Relaxed structures from a DFT study of the aqueous cleavage of the Ge-O bond of GeCl2(OH)-OGeH3 (a cluster model of GeO2) by F⁻; 3 further explicit waters

They can include metastable forms and fragments. Learned potentials proposed many of the starting structures.

The reactants' complex (2 Cl, 1 F, 2 Ge, 10 H and 5 O atoms, charge -1, singlet), relaxed in B3LYP-D4 in a continuum of water:
20
pbc="F F F"
O 1.709 1.473 -0.014
Ge 0.432 1.515 1.168
Cl -0.767 3.32 0.997
Cl 1.374 1.569 3.116
O -0.64 0.125 1.051
Ge -2.01 -0.434 2.165
F 1.025 0.989 -2.342
O 1.709 -1.516 -2.444
O -1.487 0.331 -1.755
O 0.664 -2.232 0.049
H 1.399 1.287 -0.984
H -1.415 -1.592 2.973
H -3.104 -0.864 1.185
H -2.389 0.778 3.025
H 1.494 -0.542 -2.45
H 2.676 -1.562 -2.448
H -1.38 0.163 -0.801
H -0.576 0.594 -2.035
H 0.243 -1.412 0.371
H 1.044 -1.99 -0.826

The products' complex (2 Cl, 1 F, 2 Ge, 10 H and 5 O atoms, charge -1, singlet), relaxed in B3LYP-D4 in a continuum of water:
20
pbc="F F F"
O 0.827 -0.096 -2.069
Ge -0.539 -1.219 -1.675
Cl 0.899 -3.063 -1.887
Cl -1.824 -1.943 -3.324
O 1.531 1.385 0.185
Ge 2.006 0.231 1.518
F -1.617 0.301 -1.56
O -1.09 2.231 0.304
O -2.178 0.1 1.669
O -0.921 -1.707 -0.005
H 1.622 -0.612 -2.282
H 2.535 -1.052 0.859
H 3.09 0.978 2.309
H 0.76 -0.033 2.379
H -1.726 -0.053 2.513
H -0.121 2.046 0.367
H -1.351 1.698 -0.475
H -1.788 0.94 1.321
H 1.317 0.889 -0.64
H -1.433 -1.021 0.494

An intermediate (2 Cl, 1 F, 2 Ge, 10 H and 5 O atoms, charge -1, singlet), relaxed in B3LYP-D4 in a continuum of water:
20
pbc="F F F"
O 0.27 -2.249 -0.09
Ge -0.784 -1.069 -0.968
Cl -2.426 -1.445 0.883
Cl 0.716 -0.938 -2.671
O -0.626 0.647 -0.511
Ge -1.911 1.835 0.029
F 1.638 2.411 2.493
O 1.864 1.293 0.357
O 2.753 -1.268 0.621
O -2.098 -1.573 -2.087
H -0.187 -2.523 0.725
H -3.233 1.447 -0.644
H -1.977 1.796 1.561
H -1.356 3.171 -0.49
H 0.957 1.102 0.004
H 1.905 -1.689 0.344
H 2.272 0.395 0.467
H 1.73 1.929 1.602
H -2.898 -1.751 -1.564
H 3.393 -1.52 -0.062

An intermediate (2 Cl, 1 F, 2 Ge, 10 H and 5 O atoms, charge -1, singlet), relaxed in B3LYP-D4 in a continuum of water:
20
pbc="F F F"
O 1.273 0.589 1.773
Ge 1 1.346 0.155
Cl -0.225 3.073 1.176
Cl 2.507 2.745 -0.643
O -0.395 0.949 -0.884
Ge -0.308 0.137 -2.529
F 1.973 -0.081 -0.561
O -2.475 -0.174 0.523
O -0.567 -1.57 2.016
O 1.152 -2.675 0.071
H 0.96 1.191 2.469
H -0.189 -1.376 -2.315
H 0.888 0.734 -3.282
H -1.653 0.532 -3.158
H -2.927 0.502 1.049
H -1.317 -1.153 1.534
H -1.778 0.314 0.023
H 0.097 -0.85 2.055
H 1.5 -1.809 -0.219
H 0.483 -2.425 0.746

An intermediate (2 Cl, 1 F, 2 Ge, 10 H and 5 O atoms, charge -1, singlet), relaxed in B3LYP-D4 in a continuum of water:
20
pbc="F F F"
O 0.659 1.524 2.097
Ge -0.157 -0.024 1.508
Cl -0.192 -0.972 3.653
Cl -2.318 0.966 1.808
O -0.095 0.81 -0.327
Ge 0.397 2.562 -0.681
F 1.474 -0.77 1.14
O 0.031 -3.099 -1.164
O 0.576 -0.728 -2.362
O -0.963 -1.506 0.739
H -0.028 -0.613 -3.111
H -0.544 3.433 0.148
H 0.132 2.669 -2.191
H 1.881 2.723 -0.341
H 0.124 0.188 -1.09
H 0.422 -1.654 -2.04
H -0.331 -2.57 -0.403
H 0.046 2.017 2.661
H -1.927 -1.406 0.768
H 0.814 -3.551 -0.814

An intermediate (2 Cl, 1 F, 2 Ge, 10 H and 5 O atoms, charge -1, singlet), relaxed in B3LYP-D4 in a continuum of water:
20
pbc="F F F"
O 0.394 -1.464 -0.847
Ge 1.127 -0.645 0.951
Cl 2.005 0.299 2.875
Cl -0.824 -1.423 2.044
O 0.23 0.873 0.439
Ge 0.959 2.164 -0.61
F 2.598 -0.153 -0.047
O -2.429 1.069 0.332
O -2.022 -0.764 -1.644
O 1.919 -2.295 1.184
H -0.53 -1.19 -1.145
H -0.171 3.206 -0.695
H 1.28 1.585 -1.997
H 2.202 2.75 0.079
H -1.445 1.001 0.478
H -1.988 -0.302 -2.495
H -2.819 0.601 1.085
H 0.411 -2.434 -0.825
H 1.393 -2.804 1.82
H -2.291 -0.075 -0.983

A reactant or product on its own (2 Cl, 2 Ge, 4 H and 2 O atoms, singlet), relaxed in B3LYP-D4 in a continuum of water:
10
pbc="F F F"
O 2.68 0.138 0.016
Ge 1.029 0.119 -0.609
Cl 0.608 1.936 -1.713
Cl 0.748 -1.526 -1.992
O 0.01 -0.037 0.787
Ge -1.814 -0.193 1.002
H 3.353 0.245 -0.679
H -2.238 -1.447 0.227
H -1.949 -0.33 2.52
H -2.428 1.096 0.44

A reactant or product on its own (2 Cl, 1 F, 1 Ge, 1 H and 1 O atoms, singlet), relaxed in B3LYP-D4 in a continuum of water:
6
pbc="F F F"
O -0.091 0.371 1.422
Ge 0.064 -0.231 -0.216
F 0.518 -1.903 0.011
Cl 1.626 0.686 -1.352
Cl -1.761 -0.231 -1.332
H -0.356 1.308 1.467
